Relaxed surfaces of Ca2Au3Pb2 (R-3m)

Miller indices refer to the conventional cell with roughly a = 5.0 Å, c = 48.1 Å. A slab's termination, or an adsorbate's site, needn't be the most stable one. Unless it was free, the lattice is the bulk crystal's, which may come from another functional.

A (0 1 -1 14) slab with Au3Pb4 beyond the crystal's formula (24 Au, 14 Ca and 18 Pb atoms), relaxed in r2SCAN:
56
Lattice="4.9285 0 0 0 25.583 0 0 0 24.2595" pbc="T T F"
Pb 0 18.737 7.256
Pb 0 11.851 7.546
Ca 0 8.509 7.893
Au 2.464 13.532 7.962
Pb 0 5.028 8.135
Ca 0 15.328 8.148
Ca 0 1.43 8.224
Au 2.464 10.361 8.192
Pb 2.464 20.792 8.189
Au 2.464 6.745 8.389
Au 2.464 3.279 8.472
Pb 0 23.607 8.529
Au 2.464 17.836 8.584
Au 2.464 25.197 8.661
Au 0 21.221 10.214
Au 0 10.557 10.255
Pb 2.464 15.656 10.374
Au 0 6.927 10.547
Au 0 3.316 10.575
Pb 2.464 8.664 10.618
Ca 2.464 12.273 10.596
Ca 0 18.056 10.623
Pb 2.464 1.531 10.946
Ca 2.464 5.081 10.943
Au 0 25.337 10.916
Ca 2.464 23.486 11.197
Au 0 14.798 11.488
Pb 2.464 20.284 11.466
Pb 0 12.263 12.793
Au 2.464 17.749 12.772
Ca 0 9.061 13.062
Ca 0 1.883 13.316
Pb 0 5.433 13.313
Au 2.464 7.21 13.343
Ca 2.464 14.491 13.636
Pb 0 23.883 13.642
Au 2.464 0.037 13.713
Au 2.464 3.648 13.684
Ca 0 20.274 13.664
Pb 0 16.891 13.885
Au 2.464 11.326 14.046
Au 2.464 21.99 14.004
Au 0 7.35 15.598
Pb 2.464 8.94 15.731
Au 0 14.711 15.676
Au 0 3.685 15.788
Au 0 0.219 15.871
Ca 2.464 5.534 16.036
Pb 2.464 1.936 16.124
Pb 0 11.755 16.071
Ca 2.464 17.219 16.111
Au 0 22.186 16.068
Au 0 19.015 16.298
Ca 2.464 24.038 16.366
Pb 2.464 20.696 16.714
Pb 2.464 13.81 17.003

A (0 1 -1 14) slab with AuPb2 beyond the crystal's formula (28 Au, 18 Ca and 20 Pb atoms), relaxed in r2SCAN:
66
Lattice="4.9285 0 0 0 25.583 0 0 0 29.3512" pbc="T T F"
Pb 2.464 1.686 8.112
Ca 2.464 23.789 8.318
Au 0 0.112 8.366
Au 0 21.899 8.546
Pb 2.464 20.333 8.57
Au 2.464 4.015 9.774
Pb 0 12.48 10.294
Pb 0 5.467 10.431
Au 2.464 6.977 10.506
Ca 0 8.974 10.513
Au 2.464 18.125 10.477
Ca 0 2.152 10.555
Ca 2.464 14.644 10.613
Au 2.464 0.253 10.73
Au 2.464 22.119 10.919
Pb 0 23.935 10.858
Ca 0 20.177 11.007
Au 2.464 11.407 11.24
Pb 0 16.933 11.272
Pb 2.464 8.911 12.635
Au 0 14.437 12.704
Au 0 3.87 13.05
Pb 2.464 2.079 13.093
Ca 2.464 5.54 13.141
Au 0 0.421 13.216
Ca 2.464 24.112 13.305
Ca 0 11.159 13.449
Au 0 22.232 13.379
Ca 2.464 16.888 13.617
Pb 2.464 20.544 13.647
Au 0 7.936 13.708
Au 0 18.67 13.69
Pb 2.464 13.495 13.784
Pb 0 5.76 15.567
Au 2.464 11.319 15.643
Au 2.464 0.585 15.661
Ca 0 2.367 15.734
Pb 0 24.294 15.704
Ca 2.464 8.095 15.902
Ca 0 20.726 16.047
Au 2.464 22.606 15.973
Au 2.464 18.833 16.135
Ca 0 13.714 16.21
Au 2.464 15.385 16.301
Pb 0 17.176 16.258
Au 2.464 4.817 16.647
Pb 0 10.344 16.716
Pb 2.464 2.321 18.079
Au 0 7.848 18.111
Ca 2.464 24.66 18.344
Au 0 22.719 18.432
Pb 2.464 20.902 18.493
Au 0 19.002 18.621
Ca 0 4.611 18.739
Ca 2.464 10.281 18.839
Au 0 12.278 18.846
Ca 2.464 17.103 18.796
Au 0 1.129 18.874
Pb 2.464 13.787 18.92
Pb 2.464 6.775 19.057
Au 0 15.24 19.577
Au 2.464 22.939 20.805
Pb 0 24.504 20.781
Au 2.464 19.143 20.985
Ca 0 21.049 21.033
Pb 0 17.569 21.239

A (0 1 -1 14) slab with Au10Ca4 beyond the crystal's formula (28 Au, 16 Ca and 12 Pb atoms), relaxed in r2SCAN:
56
Lattice="4.9285 0 0 0 25.583 0 0 0 24.2595" pbc="T T F"
Au 0 18.754 7.814
Ca 0 8.867 7.999
Au 2.464 10.691 7.983
Au 2.464 13.553 7.971
Ca 0 15.36 8.09
Pb 0 5.159 8.202
Ca 2.464 20.733 8.176
Ca 0 1.432 8.324
Au 0 12.138 8.283
Au 2.464 6.9 8.408
Pb 0 23.591 8.442
Au 2.464 3.313 8.512
Au 2.464 17.741 8.487
Au 2.464 25.109 8.523
Au 0 21.253 10.137
Pb 2.464 15.618 10.352
Ca 2.464 12.265 10.547
Au 0 3.369 10.634
Au 0 6.985 10.554
Pb 2.464 8.765 10.616
Au 0 10.447 10.637
Ca 0 18.025 10.647
Pb 2.464 1.509 10.907
Ca 2.464 5.169 10.945
Ca 2.464 23.516 11.043
Au 0 25.298 10.958
Au 0 14.711 11.434
Pb 2.464 20.255 11.369
Au 2.464 17.836 12.826
Pb 0 12.292 12.89
Ca 0 9.031 13.217
Ca 0 1.795 13.314
Au 2.464 7.249 13.301
Pb 0 5.455 13.352
Au 2.464 3.595 13.625
Ca 2.464 14.522 13.613
Au 2.464 22.1 13.622
Pb 0 23.782 13.643
Ca 0 20.282 13.712
Au 2.464 25.562 13.706
Pb 0 16.929 13.907
Au 2.464 11.294 14.122
Au 0 3.651 15.748
Au 0 7.438 15.736
Pb 2.464 8.956 15.817
Au 0 14.806 15.772
Au 0 0.064 15.852
Ca 2.464 5.532 15.936
Au 2.464 20.409 15.977
Pb 2.464 1.805 16.058
Ca 0 11.814 16.084
Ca 2.464 17.187 16.17
Au 0 18.994 16.288
Au 0 21.856 16.277
Ca 2.464 23.68 16.26
Au 2.464 13.793 16.445

A (0 1 -1 14) slab with Au5Ca2 beyond the crystal's formula (26 Au, 16 Ca and 14 Pb atoms), relaxed in r2SCAN:
56
Lattice="4.9285 0 0 0 25.583 0 0 0 24.2595" pbc="T T F"
Pb 0 12.006 7.454
Ca 0 8.548 7.845
Au 2.464 13.773 7.858
Au 0 18.945 7.937
Pb 0 4.978 8.085
Au 2.464 10.479 8.083
Ca 0 15.625 8.065
Ca 0 1.312 8.329
Au 2.464 6.712 8.353
Ca 2.464 20.91 8.385
Au 2.464 3.239 8.511
Au 2.464 17.897 8.551
Pb 0 23.491 8.582
Au 2.464 24.974 8.727
Au 0 10.635 10.115
Au 0 6.908 10.443
Ca 2.464 12.375 10.443
Pb 2.464 15.723 10.367
Au 0 21.296 10.427
Au 0 3.316 10.548
Pb 2.464 8.712 10.486
Ca 0 18.109 10.73
Pb 2.464 1.478 10.925
Ca 2.464 5.088 10.967
Au 0 25.28 11.001
Au 0 14.764 11.388
Ca 2.464 23.507 11.377
Pb 2.464 20.307 11.608
Pb 0 12.24 12.651
Ca 0 9.04 12.882
Au 2.464 17.783 12.871
Ca 0 1.876 13.293
Pb 0 5.486 13.334
Au 2.464 7.267 13.259
Ca 2.464 14.438 13.53
Au 2.464 3.648 13.712
Au 2.464 0.056 13.817
Au 2.464 11.251 13.833
Ca 0 20.172 13.816
Pb 0 23.835 13.773
Pb 0 16.824 13.893
Au 2.464 21.912 14.144
Au 0 7.573 15.532
Au 0 3.725 15.748
Pb 2.464 9.056 15.678
Au 0 14.65 15.709
Au 0 0.252 15.906
Ca 2.464 5.652 15.93
Ca 0 11.637 15.875
Pb 2.464 1.986 16.174
Ca 2.464 16.923 16.194
Au 0 22.068 16.176
Au 2.464 13.602 16.322
Au 0 18.774 16.402
Ca 2.464 23.999 16.415
Pb 2.464 20.541 16.805

A (0 1 -1 14) slab with Ca2Pb8 beyond the crystal's formula (24 Au, 18 Ca and 24 Pb atoms), relaxed in r2SCAN:
66
Lattice="4.9285 0 0 0 25.583 0 0 0 31.5366" pbc="T T F"
Pb 0 8.148 8.816
Pb 2.464 9.975 9.659
Ca 2.464 6.516 10.241
Au 0 4.688 10.266
Pb 2.464 3.218 10.396
Pb 0 16.134 10.533
Pb 2.464 21.647 10.466
Ca 0 12.106 10.584
Ca 2.464 18.315 10.843
Pb 2.464 14.346 10.872
Au 0 20.048 10.982
Au 0 9.277 11.47
Au 2.464 23.984 12.066
Pb 0 6.629 12.512
Au 2.464 1.396 12.575
Pb 0 25.432 12.717
Ca 0 3.217 12.815
Ca 0 22.158 12.933
Au 2.464 12.373 12.954
Au 2.464 16.411 13.225
Au 2.464 20.344 13.183
Ca 2.464 8.927 13.266
Au 2.464 5.583 13.383
Pb 0 18.101 13.394
Ca 0 14.52 13.601
Pb 0 11.156 13.743
Pb 2.464 3.267 14.982
Au 0 23.843 15.281
Ca 2.464 25.518 15.324
Au 0 20.299 15.39
Au 0 8.921 15.502
Pb 2.464 21.957 15.664
Ca 0 5.644 15.768
Ca 2.464 18.436 15.768
Pb 2.464 14.915 15.873
Au 0 2.368 16.034
Au 0 16.573 16.147
Ca 2.464 11.354 16.213
Au 0 13.029 16.256
Pb 2.464 8.022 16.555
Pb 0 0.133 17.793
Ca 0 22.352 17.936
Pb 0 18.771 18.142
Au 2.464 5.706 18.153
Ca 2.464 2.361 18.27
Au 2.464 20.461 18.312
Au 2.464 16.528 18.354
Ca 0 14.714 18.604
Au 2.464 24.499 18.583
Ca 0 8.072 18.721
Pb 0 11.44 18.82
Pb 0 4.66 19.024
Au 2.464 9.893 18.962
Au 2.464 12.888 19.471
Au 0 2.012 20.066
Au 0 16.824 20.555
Ca 2.464 18.557 20.693
Pb 2.464 22.525 20.664
Pb 0 20.738 21.003
Ca 0 24.766 20.953
Pb 2.464 8.07 21.14
Pb 2.464 15.225 21.07
Ca 2.464 4.773 21.296
Au 0 6.601 21.27
Pb 2.464 1.313 21.877
Pb 0 3.141 22.721

A (0 1 -1 14) slab with Au2Ca2Pb4 beyond the crystal's formula (26 Au, 18 Ca and 20 Pb atoms), relaxed in r2SCAN:
64
Lattice="4.9285 0 0 0 25.583 0 0 0 27.9767" pbc="T T F"
Pb 0 23.937 7.495
Au 2.464 22.382 7.685
Ca 0 20.522 7.797
Pb 0 17.02 7.942
Au 0 0.722 9.087
Pb 2.464 9.18 9.623
Pb 2.464 2.164 9.766
Au 0 3.675 9.806
Ca 2.464 5.672 9.818
Au 0 14.841 9.764
Ca 0 11.351 9.932
Ca 2.464 24.44 9.903
Ca 2.464 16.881 10.223
Au 0 18.793 10.199
Pb 2.464 20.65 10.201
Au 0 22.592 10.174
Au 0 8.093 10.553
Pb 2.464 13.615 10.557
Pb 0 5.596 11.943
Au 2.464 11.126 12.017
Au 2.464 0.556 12.391
Ca 0 2.236 12.449
Au 2.464 22.637 12.492
Pb 0 24.368 12.519
Au 2.464 18.868 12.608
Ca 0 20.764 12.659
Ca 2.464 7.831 12.772
Ca 0 13.586 12.909
Au 2.464 15.374 12.943
Pb 0 17.224 12.927
Au 2.464 4.606 13.02
Pb 0 10.171 13.09
Pb 2.464 2.438 14.887
Au 0 8.003 14.956
Pb 2.464 20.968 15.05
Au 0 22.818 15.033
Ca 2.464 24.606 15.068
Ca 0 4.778 15.205
Ca 2.464 17.427 15.317
Au 0 19.324 15.369
Ca 2.464 10.373 15.528
Pb 2.464 13.824 15.457
Au 0 15.554 15.485
Au 0 12.052 15.586
Au 0 1.482 15.96
Pb 2.464 7.013 16.034
Au 2.464 4.515 17.424
Pb 0 24.577 17.42
Au 2.464 15.6 17.803
Pb 0 17.542 17.776
Au 2.464 19.398 17.778
Ca 0 21.31 17.753
Ca 2.464 1.257 18.045
Ca 0 13.752 18.074
Ca 0 6.937 18.158
Au 2.464 8.933 18.171
Pb 0 10.444 18.21
Au 2.464 23.351 18.212
Pb 0 3.428 18.354
Au 2.464 11.887 18.89
Pb 2.464 21.171 20.035
Ca 2.464 17.669 20.179
Au 0 15.809 20.292
Pb 2.464 14.255 20.481

A (0 1 -1 14) slab with Au5Ca2 beyond the crystal's formula (26 Au, 16 Ca and 14 Pb atoms), relaxed in r2SCAN:
56
Lattice="4.9285 0 0 0 25.583 0 0 0 24.2595" pbc="T T F"
Pb 0 18.974 7.593
Au 2.464 13.511 8.039
Ca 2.464 21.143 8.02
Ca 0 8.828 8.111
Au 2.464 10.671 8.136
Ca 0 15.319 8.076
Pb 0 5.185 8.161
Ca 0 1.408 8.257
Au 0 12.125 8.292
Au 2.464 3.371 8.476
Au 2.464 6.879 8.452
Pb 0 23.586 8.492
Au 2.464 25.067 8.501
Au 2.464 17.944 8.585
Au 0 21.062 9.98
Pb 2.464 15.612 10.223
Au 0 3.343 10.518
Au 0 6.875 10.645
Pb 2.464 8.731 10.648
Au 0 10.513 10.686
Ca 2.464 12.27 10.664
Pb 2.464 1.478 10.807
Ca 0 17.852 10.769
Au 0 25.266 10.946
Ca 2.464 5.096 11.014
Ca 2.464 23.496 11.068
Pb 2.464 20.163 11.19
Au 0 14.664 11.343
Au 2.464 17.884 12.917
Pb 0 12.384 13.069
Ca 0 1.868 13.246
Ca 0 9.051 13.191
Au 2.464 7.281 13.314
Pb 0 5.486 13.452
Ca 2.464 14.695 13.49
Au 2.464 0.089 13.614
Ca 0 20.277 13.595
Au 2.464 22.034 13.573
Pb 0 23.816 13.612
Au 2.464 3.621 13.742
Pb 0 16.936 14.036
Au 2.464 11.485 14.279
Au 0 14.603 15.675
Au 0 0.085 15.808
Au 0 3.593 15.783
Au 0 7.48 15.758
Pb 2.464 8.961 15.767
Ca 2.464 5.556 16.003
Au 2.464 20.422 15.967
Pb 2.464 1.779 16.098
Au 0 21.876 16.123
Ca 2.464 23.719 16.148
Ca 0 11.404 16.239
Ca 2.464 17.228 16.183
Au 0 19.036 16.22
Pb 2.464 13.573 16.666

A (0 1 -1 14) slab (18 Au, 12 Ca and 12 Pb atoms), relaxed in RPBE with the first 14 atoms held:
42
Lattice="5.0542 0 0 0 26.2386 0 0 0 21.7349" pbc="T T F"
Pb 2.527 16.036 10.257
Au 0 21.763 10.386
Pb 2.527 8.848 10.639
Ca 2.527 12.577 10.616
Au 0 10.732 10.652
Au 0 3.412 10.872
Ca 2.527 5.283 10.867
Au 0 7.154 10.863
Ca 0 18.403 10.867
Pb 2.527 1.719 11.096
Ca 2.527 24.228 11.119
Au 0 26.073 11.083
Au 0 15.043 11.349
Pb 2.527 20.769 11.478
Pb 0 19.563 7.626
Pb 0 12.237 7.805
Au 2.527 14.066 7.925
Ca 0 15.933 8.038
Ca 0 8.742 8.085
Au 2.527 10.673 8.063
Pb 0 5.109 8.234
Au 2.527 6.871 8.157
Ca 2.527 21.703 8.244
Ca 0 1.446 8.409
Au 2.527 3.318 8.384
Au 2.527 25.66 8.402
Pb 0 24.202 8.561
Au 2.527 18.508 8.662
Au 2.527 18.297 13.073
Pb 0 12.603 13.174
Ca 0 9.12 13.326
Au 2.527 11.145 13.333
Au 2.527 7.249 13.351
Pb 0 5.458 13.501
Ca 2.527 15.102 13.491
Ca 0 1.825 13.65
Au 2.527 3.696 13.578
Ca 0 20.872 13.697
Au 2.527 26.132 13.672
Au 2.527 22.739 13.81
Pb 0 24.568 13.929
Pb 0 17.242 14.108

A (0 1 -1 14) slab (18 Au, 12 Ca and 12 Pb atoms), relaxed in RPBE with the first 23 atoms held:
42
Lattice="5.0542 0 0 0 26.2386 0 0 0 21.7349" pbc="T T F"
Pb 0 19.563 6.376
Pb 0 12.237 6.555
Au 2.527 14.066 6.675
Ca 0 8.742 6.835
Au 2.527 10.673 6.813
Ca 0 15.933 6.788
Au 2.527 6.871 6.907
Pb 0 5.109 6.984
Ca 2.527 21.703 6.994
Au 2.527 3.318 7.134
Ca 0 1.446 7.159
Au 2.527 25.66 7.152
Pb 0 24.202 7.311
Au 2.527 18.508 7.412
Pb 2.527 16.036 9.007
Au 0 21.763 9.136
Pb 2.527 8.848 9.389
Au 0 10.732 9.402
Ca 2.527 12.577 9.366
Au 0 3.412 9.622
Ca 2.527 5.283 9.617
Au 0 7.154 9.613
Ca 0 18.403 9.617
Pb 2.527 1.547 9.682
Ca 2.527 24.131 9.951
Au 0 25.894 9.959
Pb 2.527 20.696 10.202
Au 0 15.073 10.29
Au 2.527 18.285 11.853
Pb 0 12.551 11.954
Au 2.527 7.222 12.105
Ca 0 9.086 12.079
Au 2.527 11.089 12.069
Au 2.527 3.613 12.248
Pb 0 5.429 12.24
Ca 0 1.794 12.335
Ca 2.527 15.084 12.275
Au 2.527 26.123 12.417
Ca 0 20.825 12.45
Au 2.527 22.659 12.621
Pb 0 24.545 12.755
Pb 0 17.216 12.872

A (0 1 -1 14) slab with H added as an adsorbate (18 Au, 12 Ca, 1 H and 12 Pb atoms), relaxed in RPBE with the first 23 atoms held:
43
Lattice="5.0542 0 0 0 26.2386 0 0 0 21.7349" pbc="T T F"
Pb 0 19.563 6.376
Pb 0 12.237 6.555
Au 2.527 14.066 6.675
Ca 0 8.742 6.835
Au 2.527 10.673 6.813
Ca 0 15.933 6.788
Au 2.527 6.871 6.907
Pb 0 5.109 6.984
Ca 2.527 21.703 6.994
Au 2.527 3.318 7.134
Ca 0 1.446 7.159
Au 2.527 25.66 7.152
Pb 0 24.202 7.311
Au 2.527 18.508 7.412
Pb 2.527 16.036 9.007
Au 0 21.763 9.136
Pb 2.527 8.848 9.389
Au 0 10.732 9.402
Ca 2.527 12.577 9.366
Au 0 3.412 9.622
Ca 2.527 5.283 9.617
Au 0 7.154 9.613
Ca 0 18.403 9.617
Pb 2.527 1.563 9.712
Ca 2.527 24.169 9.948
Au 0 25.935 9.937
Au 0 14.817 10.05
Pb 2.527 20.742 10.248
Au 2.527 18.229 11.721
Au 2.527 11.131 12.045
Au 2.527 7.25 12.114
Ca 0 9.148 12.056
Pb 0 12.641 12.068
Pb 0 5.483 12.24
Ca 2.527 15.182 12.221
Au 2.527 3.68 12.282
Ca 0 1.849 12.36
Au 2.527 26.186 12.467
Ca 0 20.875 12.56
Au 2.527 22.752 12.612
Pb 0 24.622 12.74
Pb 0 17.469 13.054
H 0 19.179 14.067

A (0 1 -1 14) slab with H added as an adsorbate (18 Au, 12 Ca, 1 H and 12 Pb atoms), relaxed in RPBE with the first 23 atoms held:
43
Lattice="5.0542 0 0 0 26.2386 0 0 0 21.7349" pbc="T T F"
Pb 0 19.563 6.376
Pb 0 12.237 6.555
Au 2.527 14.066 6.675
Ca 0 8.742 6.835
Au 2.527 10.673 6.813
Ca 0 15.933 6.788
Au 2.527 6.871 6.907
Pb 0 5.109 6.984
Ca 2.527 21.703 6.994
Au 2.527 3.318 7.134
Ca 0 1.446 7.159
Au 2.527 25.66 7.152
Pb 0 24.202 7.311
Au 2.527 18.508 7.412
Pb 2.527 16.036 9.007
Au 0 21.763 9.136
Pb 2.527 8.848 9.389
Au 0 10.732 9.402
Ca 2.527 12.577 9.366
Au 0 3.412 9.622
Ca 2.527 5.283 9.617
Au 0 7.154 9.613
Ca 0 18.403 9.617
Pb 2.527 1.538 9.656
Ca 2.526 24.119 9.971
Au 5.053 25.87 9.965
Au 0 15.111 10.24
Pb 2.527 20.667 10.191
Au 2.526 18.218 11.812
Pb 0.001 12.652 11.862
Au 2.524 7.13 12.088
Ca 0 9.183 12.104
Au 2.526 3.559 12.246
Ca 5.053 1.799 12.321
Pb 5.052 5.444 12.264
Au 2.529 11.275 12.308
Ca 2.527 14.957 12.282
Ca 0 20.834 12.422
Au 2.525 26.147 12.434
Au 2.526 22.64 12.626
H 2.526 9.599 12.79
Pb 0 17.177 12.833
Pb 5.053 24.58 12.771

A (0 1 -1 14) slab with H added as an adsorbate (18 Au, 12 Ca, 1 H and 12 Pb atoms), relaxed in RPBE with the first 23 atoms held:
43
Lattice="5.0542 0 0 0 26.2386 0 0 0 21.7349" pbc="T T F"
Pb 0 19.563 6.376
Pb 0 12.237 6.555
Au 2.527 14.066 6.675
Ca 0 8.742 6.835
Au 2.527 10.673 6.813
Ca 0 15.933 6.788
Au 2.527 6.871 6.907
Pb 0 5.109 6.984
Ca 2.527 21.703 6.994
Au 2.527 3.318 7.134
Ca 0 1.446 7.159
Au 2.527 25.66 7.152
Pb 0 24.202 7.311
Au 2.527 18.508 7.412
Pb 2.527 16.036 9.007
Au 0 21.763 9.136
Pb 2.527 8.848 9.389
Au 0 10.732 9.402
Ca 2.527 12.577 9.366
Au 0 3.412 9.622
Ca 2.527 5.283 9.617
Au 0 7.154 9.613
Ca 0 18.403 9.617
Pb 2.527 1.501 9.548
Ca 2.527 24.152 9.975
Au 0 25.917 9.961
Pb 2.527 20.716 10.203
Au 0 15.103 10.3
Au 2.527 18.288 11.838
Pb 0 12.557 11.919
Au 2.527 7.27 12.128
Ca 0 9.096 12.077
Au 2.527 11.086 12.066
Ca 0 1.82 12.289
Pb 0 5.439 12.251
Ca 2.527 15.092 12.281
Au 2.527 3.682 12.36
Ca 0 20.86 12.426
Au 2.527 26.196 12.544
Au 2.527 22.704 12.618
H 2.527 1.826 12.839
Pb 0 24.569 12.778
Pb 0 17.247 12.868

A (0 1 -1 14) slab with OH added as an adsorbate (18 Au, 12 Ca, 1 H, 1 O and 12 Pb atoms), relaxed in RPBE with the first 23 atoms held:
44
Lattice="5.0542 0 0 0 26.2386 0 0 0 21.7349" pbc="T T F"
Pb 0 19.563 6.376
Pb 0 12.237 6.555
Au 2.527 14.066 6.675
Ca 0 8.742 6.835
Au 2.527 10.673 6.813
Ca 0 15.933 6.788
Au 2.527 6.871 6.907
Pb 0 5.109 6.984
Ca 2.527 21.703 6.994
Au 2.527 3.318 7.134
Ca 0 1.446 7.159
Au 2.527 25.66 7.152
Pb 0 24.202 7.311
Au 2.527 18.508 7.412
Pb 2.527 16.036 9.007
Au 0 21.763 9.136
Pb 2.527 8.848 9.389
Au 0 10.732 9.402
Ca 2.527 12.577 9.366
Au 0 3.412 9.622
Ca 2.527 5.283 9.617
Au 0 7.154 9.613
Ca 0 18.403 9.617
Pb 2.528 1.561 9.702
Ca 2.529 24.167 9.93
Au 0.002 25.937 9.941
Au 0.001 14.847 10.084
Pb 2.532 20.733 10.295
Au 2.491 18.126 11.686
Au 2.526 11.121 12.037
Au 2.528 7.265 12.113
Ca 0 9.144 12.063
Pb 5.053 12.626 12.064
Pb 0.002 5.484 12.239
Ca 2.519 15.05 12.23
Au 2.532 3.69 12.281
Ca 0.006 1.856 12.355
Au 2.537 26.199 12.456
Au 2.546 22.779 12.594
Ca 0.021 20.847 12.726
Pb 0.012 24.626 12.729
Pb 5.026 17.33 12.962
O 5.02 19.394 14.332
H 4.425 19.259 15.083

A (0 1 -1 14) slab with OH added as an adsorbate (18 Au, 12 Ca, 1 H, 1 O and 12 Pb atoms), relaxed in RPBE with the first 23 atoms held:
44
Lattice="5.0542 0 0 0 26.2386 0 0 0 21.7349" pbc="T T F"
Pb 0 19.563 6.376
Pb 0 12.237 6.555
Au 2.527 14.066 6.675
Ca 0 8.742 6.835
Au 2.527 10.673 6.813
Ca 0 15.933 6.788
Au 2.527 6.871 6.907
Pb 0 5.109 6.984
Ca 2.527 21.703 6.994
Au 2.527 3.318 7.134
Ca 0 1.446 7.159
Au 2.527 25.66 7.152
Pb 0 24.202 7.311
Au 2.527 18.508 7.412
Pb 2.527 16.036 9.007
Au 0 21.763 9.136
Pb 2.527 8.848 9.389
Au 0 10.732 9.402
Ca 2.527 12.577 9.366
Au 0 3.412 9.622
Ca 2.527 5.283 9.617
Au 0 7.154 9.613
Ca 0 18.403 9.617
Pb 2.527 1.555 9.683
Au 0.003 14.771 9.943
Ca 2.522 24.139 9.985
Au 5.049 25.913 9.964
Pb 2.504 20.656 10.17
Au 2.699 18.264 11.84
Pb 0.046 12.521 11.916
Au 2.568 11.019 12.007
Au 2.542 7.233 12.13
Ca 0.024 9.071 12.065
Au 2.522 3.735 12.306
Pb 0.005 5.495 12.258
Ca 4.986 21.333 12.29
Ca 5.042 1.934 12.35
Ca 2.8 15.246 12.385
Au 2.503 0.076 12.457
Au 2.466 22.946 12.728
Pb 5.023 24.818 12.833
Pb 0.167 17.887 13.257
O 4.708 15.405 13.576
H 4.759 15.277 14.539

A (0 1 -1 14) slab (24 Au, 16 Ca and 16 Pb atoms), relaxed in RPBE:
56
Lattice="5.0542 0 0 0 26.2386 0 0 0 24.4823" pbc="T T F"
Pb 0 12.363 7.587
Pb 0 19.6 7.625
Ca 0 8.808 7.923
Au 2.527 14.168 7.899
Au 2.527 10.766 7.975
Ca 0 16.001 8.104
Pb 0 5.102 8.205
Au 2.527 6.953 8.197
Ca 2.527 21.73 8.325
Au 2.527 3.301 8.426
Ca 0 1.404 8.51
Au 2.527 18.509 8.628
Au 2.527 25.662 8.672
Pb 0 24.203 8.762
Au 0 10.88 10.322
Au 0 21.672 10.311
Pb 2.527 16.145 10.36
Pb 2.527 8.963 10.473
Ca 2.527 12.65 10.519
Au 0 7.123 10.598
Au 0 3.429 10.846
Ca 2.527 5.267 10.868
Ca 0 18.462 10.877
Pb 2.527 1.555 11.034
Au 0 25.951 11.247
Au 0 15.126 11.408
Ca 2.527 24.127 11.438
Pb 2.527 20.761 11.56
Pb 0 12.636 12.923
Ca 0 9.27 13.045
Au 2.527 18.272 13.074
Au 2.527 7.447 13.236
Pb 0 5.604 13.448
Ca 0 1.892 13.614
Au 2.527 3.73 13.637
Ca 2.527 14.935 13.606
Au 2.527 0.036 13.884
Ca 0 20.748 13.963
Pb 0 24.435 14.009
Pb 0 17.253 14.122
Au 2.527 11.725 14.172
Au 2.527 22.517 14.16
Pb 2.527 9.195 15.72
Au 0 7.736 15.811
Au 0 14.889 15.854
Ca 2.527 5.755 15.973
Au 0 3.858 16.056
Ca 0 11.668 16.157
Au 0 0.206 16.285
Pb 2.527 2.057 16.277
Ca 2.527 17.397 16.378
Au 0 22.632 16.508
Au 0 19.23 16.583
Ca 2.527 24.59 16.559
Pb 2.527 13.797 16.857
Pb 2.527 21.035 16.895

A (0 1 -1 14) slab with O added as an adsorbate (48 Au, 32 Ca, 1 O and 32 Pb atoms), relaxed in RPBE with the first 56 atoms held:
113
Lattice="10.1084 0 0 0 26.2386 0 0 0 24.4823" pbc="T T F"
Pb 0 12.363 6.337
Pb 5.054 12.363 6.337
Pb 0 19.6 6.375
Pb 5.054 19.6 6.375
Au 2.527 14.168 6.649
Au 7.581 14.168 6.649
Ca 0 8.808 6.673
Ca 5.054 8.808 6.673
Au 2.527 10.766 6.725
Au 7.581 10.766 6.725
Au 2.527 6.953 6.947
Au 7.581 6.953 6.947
Ca 0 16.001 6.854
Ca 5.054 16.001 6.854
Pb 0 5.102 6.955
Pb 5.054 5.102 6.955
Ca 2.527 21.73 7.075
Ca 7.581 21.73 7.075
Au 2.527 3.301 7.176
Au 7.581 3.301 7.176
Ca 0 1.404 7.26
Ca 5.054 1.404 7.26
Au 2.527 18.509 7.378
Au 7.581 18.509 7.378
Au 2.527 25.662 7.422
Au 7.581 25.662 7.422
Pb 0 24.203 7.512
Pb 5.054 24.203 7.512
Au 0 10.88 9.072
Au 5.054 10.88 9.072
Pb 2.527 16.145 9.11
Pb 7.581 16.145 9.11
Au 0 21.672 9.061
Au 5.054 21.672 9.061
Pb 2.527 8.963 9.223
Pb 7.581 8.963 9.223
Au 0 7.123 9.348
Au 5.054 7.123 9.348
Ca 2.527 12.65 9.269
Ca 7.581 12.65 9.269
Au 0 3.429 9.596
Au 5.054 3.429 9.596
Ca 2.527 5.267 9.618
Ca 7.581 5.267 9.618
Ca 0 18.462 9.627
Ca 5.054 18.462 9.627
Pb 2.527 1.555 9.784
Pb 7.581 1.555 9.784
Au 0 25.951 9.997
Au 5.054 25.951 9.997
Au 0 15.126 10.158
Au 5.054 15.126 10.158
Ca 2.527 24.127 10.188
Ca 7.581 24.127 10.188
Pb 2.527 20.761 10.31
Pb 7.581 20.761 10.31
Pb 5.113 12.64 11.695
Pb 10.05 12.637 11.692
Ca 5.085 9.268 11.822
Ca 10.078 9.267 11.821
Au 2.527 18.254 11.782
Au 7.58 18.286 11.819
Au 2.528 7.378 11.904
Au 7.581 7.429 12.014
Pb 5.062 5.586 12.197
Pb 10.101 5.587 12.198
Au 2.527 3.67 12.342
Ca 7.583 14.964 12.324
Ca 5.063 1.884 12.36
Ca 10.099 1.885 12.36
Au 7.581 3.715 12.367
Au 2.528 11.367 12.399
Ca 2.525 14.821 12.504
Au 2.527 0.028 12.623
Au 7.581 0.01 12.608
Ca 0.005 20.744 12.721
Ca 5.049 20.742 12.722
Pb 0.001 17.206 12.815
Pb 5.052 17.205 12.819
Pb 0.003 24.446 12.761
Pb 5.05 24.445 12.761
Au 2.528 22.517 12.914
Au 7.58 22.519 12.915
Au 7.582 11.731 13.029
Pb 2.526 9.043 14.345
Au 5.095 7.703 14.556
Au 10.067 7.699 14.556
Pb 7.582 9.232 14.554
Ca 2.528 5.684 14.686
Ca 7.58 5.735 14.737
Au 0.072 14.972 14.723
Au 5 14.955 14.708
Au 5.062 3.824 14.814
Au 10.1 3.825 14.815
Au 0 0.238 15.035
Au 5.053 0.237 15.035
Pb 2.527 2.051 15.025
Pb 7.581 2.055 15.022
Ca 0.64 11.888 15.02
Ca 4.428 11.877 15.02
Ca 2.522 17.681 14.985
Ca 7.585 17.497 15.064
Au 5.054 22.692 15.283
Au 10.107 22.692 15.281
Ca 2.526 24.625 15.327
Ca 7.581 24.624 15.318
Au 5.091 19.335 15.363
Au 10.07 19.343 15.366
Pb 7.59 13.701 15.499
Pb 7.579 21.124 15.693
Pb 2.527 21.152 15.702
O 2.535 12.29 15.937
Pb 2.539 14.499 16.389
